Relaxed surfaces of Hf2N (Pnnm)

Miller indices refer to the conventional cell with roughly a = 5.2 Å, b = 5.5 Å, c = 3.2 Å. A slab's termination, or an adsorbate's site, needn't be the most stable one. Unless it was free, the lattice is the bulk crystal's, which may come from another functional.

A (111) slab with Hf2 beyond the crystal's formula (20 Hf and 9 N atoms), relaxed in r2SCAN:
29
Lattice="6.1085 0 0 1.707 6.1355 0 0 0 25.2589" pbc="T T F"
N 1.398 1.207 7.592
Hf 3.26 2.393 7.611
Hf 4.207 5.448 7.686
Hf 5.6 0.088 7.996
Hf 6.318 3.072 7.952
N 4.411 3.673 8.953
Hf 1.534 1.203 9.975
Hf 2.529 4.224 10.018
N 7.439 6.127 10.181
Hf 4.587 1.926 10.311
Hf 5.572 4.963 10.382
N 2.692 2.464 11.415
Hf 7.627 6.106 12.406
Hf 6.93 2.995 12.49
N 5.749 4.917 12.629
Hf 2.86 0.704 12.769
Hf 3.871 3.728 12.852
N 0.99 1.235 13.844
Hf 5.203 1.773 14.948
Hf 5.926 4.872 14.877
N 4.059 3.707 15.078
Hf 2.86 5.61 15.241
Hf 2.148 2.496 15.284
N 5.379 0.026 16.306
Hf 3.472 0.627 17.307
Hf 4.191 3.611 17.263
Hf 0.422 1.306 17.648
Hf 7.29 4.386 17.573
N 2.284 2.492 17.667

A (111) slab with Hf8 beyond the crystal's formula (40 Hf and 16 N atoms), relaxed in r2SCAN:
56
Lattice="6.1085 0 0 -2.6944 12.271 0 0 0 25.2589" pbc="T T F"
Hf -0.988 8.543 7.539
N 1.385 1.214 7.609
Hf 3.25 2.394 7.626
Hf 4.254 5.407 7.655
Hf -0.195 11.594 7.692
Hf 5.588 0.11 8.012
Hf 0.197 3.074 7.963
Hf 1.125 6.192 8.005
Hf 1.956 9.282 7.977
N 4.398 3.686 8.976
N 0.014 9.81 8.969
Hf 3.248 7.31 9.937
Hf 1.534 1.206 9.993
Hf 2.525 4.227 10.025
Hf -1.874 10.359 10.017
N 5.733 0.008 10.195
N 1.317 6.114 10.188
Hf 4.582 1.933 10.326
Hf 0.209 8.064 10.306
Hf -0.534 4.947 10.397
Hf 1.169 11.113 10.384
N 2.69 2.464 11.433
N -1.701 8.592 11.386
Hf 1.521 6.107 12.399
Hf 3.23 12.241 12.414
Hf 0.826 2.993 12.515
Hf 2.527 9.131 12.462
N -0.36 4.917 12.629
N 1.347 11.053 12.629
Hf 4.563 6.842 12.744
Hf 2.862 0.704 12.797
Hf -0.536 9.865 12.845
Hf 3.868 3.727 12.86
N 2.699 7.371 13.825
N 0.982 1.242 13.873
Hf -0.186 4.887 14.862
Hf 0.806 7.901 14.933
Hf 1.526 10.993 14.875
Hf 5.18 1.771 14.952
N 4.072 3.72 15.071
N -0.344 9.827 15.063
Hf 2.864 5.607 15.234
Hf -1.541 11.746 15.242
Hf 2.141 2.524 15.322
Hf 3.854 8.628 15.266
N 5.375 0.024 16.29
N 0.99 6.149 16.282
Hf -0.199 9.725 17.246
Hf 3.433 0.552 17.282
Hf 4.264 3.643 17.254
Hf -0.916 6.761 17.296
Hf 1.135 4.428 17.604
Hf 2.139 7.44 17.633
Hf 2.89 10.512 17.567
Hf 0.268 1.291 17.72
N 4.004 8.62 17.65

A (111) slab with Hf8 beyond the crystal's formula (40 Hf and 16 N atoms), relaxed in r2SCAN:
56
Lattice="7.551 0 0 -0.4297 9.9268 0 0 0 25.2589" pbc="T T F"
Hf 3.599 0.934 7.62
N 3.735 3.164 7.619
Hf 7.095 5.896 7.594
N -0.252 8.085 7.619
Hf 1.543 3.304 7.651
Hf 5.102 8.319 7.677
Hf 5.931 2.97 7.948
Hf 1.945 7.99 7.94
Hf 0.367 0.389 7.996
Hf 3.956 5.351 7.992
N 3.537 9.171 8.958
Hf 5.512 0.444 10.024
Hf 3.623 3.016 9.983
Hf 1.53 5.428 10.014
Hf 7.196 7.974 9.977
N 0.202 0.319 10.175
N 3.767 5.258 10.161
Hf 2.453 0.106 10.325
Hf 5.995 5.101 10.338
Hf 0.404 2.505 10.383
Hf 3.915 7.471 10.383
N 3.994 1.333 11.422
N 0.005 6.31 11.426
Hf 0.087 0.171 12.405
Hf 3.629 5.135 12.415
Hf 5.516 2.555 12.5
Hf 1.525 7.53 12.469
N 0.214 2.392 12.624
N 3.777 7.351 12.635
Hf 2.465 2.212 12.79
Hf 0.361 4.607 12.844
Hf 6.025 7.187 12.759
Hf 3.904 9.572 12.853
N 3.986 3.432 13.833
N -0.003 8.409 13.837
Hf 0.076 2.272 14.876
Hf 5.546 4.641 14.921
Hf 3.587 7.237 14.876
Hf 1.538 9.636 14.934
N 0.224 4.485 15.098
N 3.788 9.424 15.084
Hf 2.46 4.314 15.245
Hf 6.03 9.299 15.235
Hf 4.345 1.768 15.282
Hf 0.368 6.726 15.276
N 0.453 0.572 16.301
Hf 2.046 1.753 17.319
Hf 0.034 4.391 17.266
Hf 5.61 6.773 17.311
Hf 3.623 9.354 17.263
Hf 6.44 1.424 17.582
N 4.242 1.658 17.64
Hf 2.447 6.439 17.608
N 0.255 6.578 17.64
Hf 0.391 8.809 17.639
Hf 4.446 3.847 17.665

A (111) slab with Hf6 beyond the crystal's formula (20 Hf and 7 N atoms), relaxed in r2SCAN:
27
Lattice="6.1085 0 0 1.707 6.1355 0 0 0 25.2589" pbc="T T F"
Hf 3.399 2.391 7.556
Hf 4.25 5.404 7.652
Hf 5.509 0.071 8.019
Hf 6.353 3.143 8
N 4.404 3.675 8.984
Hf 1.542 1.17 9.959
Hf 2.524 4.224 10.017
N 7.427 6.126 10.205
Hf 4.607 1.934 10.327
Hf 5.57 4.96 10.4
N 2.698 2.454 11.405
Hf 7.637 6.101 12.408
Hf 6.931 2.99 12.483
N 5.749 4.917 12.629
Hf 2.859 0.709 12.776
Hf 3.86 3.733 12.851
N 0.984 1.245 13.854
Hf 5.183 1.765 14.932
Hf 5.928 4.874 14.859
N 4.071 3.709 15.054
Hf 2.865 5.611 15.242
Hf 2.139 2.529 15.3
N 5.386 0.024 16.275
Hf 4.281 3.628 17.24
Hf 3.438 0.556 17.259
Hf 7.247 4.431 17.607
Hf 6.391 1.308 17.703

A (111) slab with Hf12 beyond the crystal's formula (40 Hf and 14 N atoms), relaxed in r2SCAN:
54
Lattice="6.1085 0 0 -2.6944 12.271 0 0 0 25.2589" pbc="T T F"
Hf -0.987 8.524 7.54
N 1.365 1.234 7.641
Hf 3.269 2.351 7.628
Hf 4.277 5.434 7.642
Hf -0.197 11.587 7.682
Hf 0.198 3.096 7.945
Hf 5.579 0.108 8.016
Hf 1.092 6.182 7.989
Hf 1.954 9.269 7.982
N 0.01 9.802 8.967
Hf 3.255 7.285 9.942
Hf 1.554 1.204 9.999
Hf 2.518 4.22 10.023
Hf -1.878 10.35 10.011
N 5.742 0.008 10.185
N 1.33 6.099 10.174
Hf 0.217 8.055 10.317
Hf 4.563 1.902 10.36
Hf -0.547 4.975 10.4
Hf 1.162 11.116 10.385
N -1.697 8.595 11.385
N 2.681 2.46 11.456
Hf 1.531 6.092 12.408
Hf 3.23 12.235 12.408
Hf 0.809 2.984 12.507
Hf 2.518 9.126 12.451
N -0.36 4.917 12.629
N 1.347 11.053 12.629
Hf 2.87 0.708 12.808
Hf 4.58 6.85 12.752
Hf 3.858 3.742 12.851
Hf -0.535 9.871 12.851
N 2.707 7.374 13.803
N 0.977 1.239 13.874
Hf 5.171 1.779 14.942
Hf -0.172 4.86 14.859
Hf 0.826 7.933 14.898
Hf 1.532 10.989 14.874
N 4.059 3.735 15.085
N -0.353 9.826 15.074
Hf 2.871 5.615 15.236
Hf -1.536 11.755 15.248
Hf 2.134 2.549 15.317
Hf 3.835 8.63 15.26
N 5.379 0.032 16.291
Hf -0.19 9.726 17.243
Hf 3.435 0.566 17.277
Hf 4.297 3.653 17.27
Hf -0.918 6.739 17.314
Hf 1.112 4.401 17.617
Hf 2.12 7.483 17.631
N 4.024 8.601 17.618
Hf 2.892 10.518 17.577
Hf 0.268 1.31 17.718
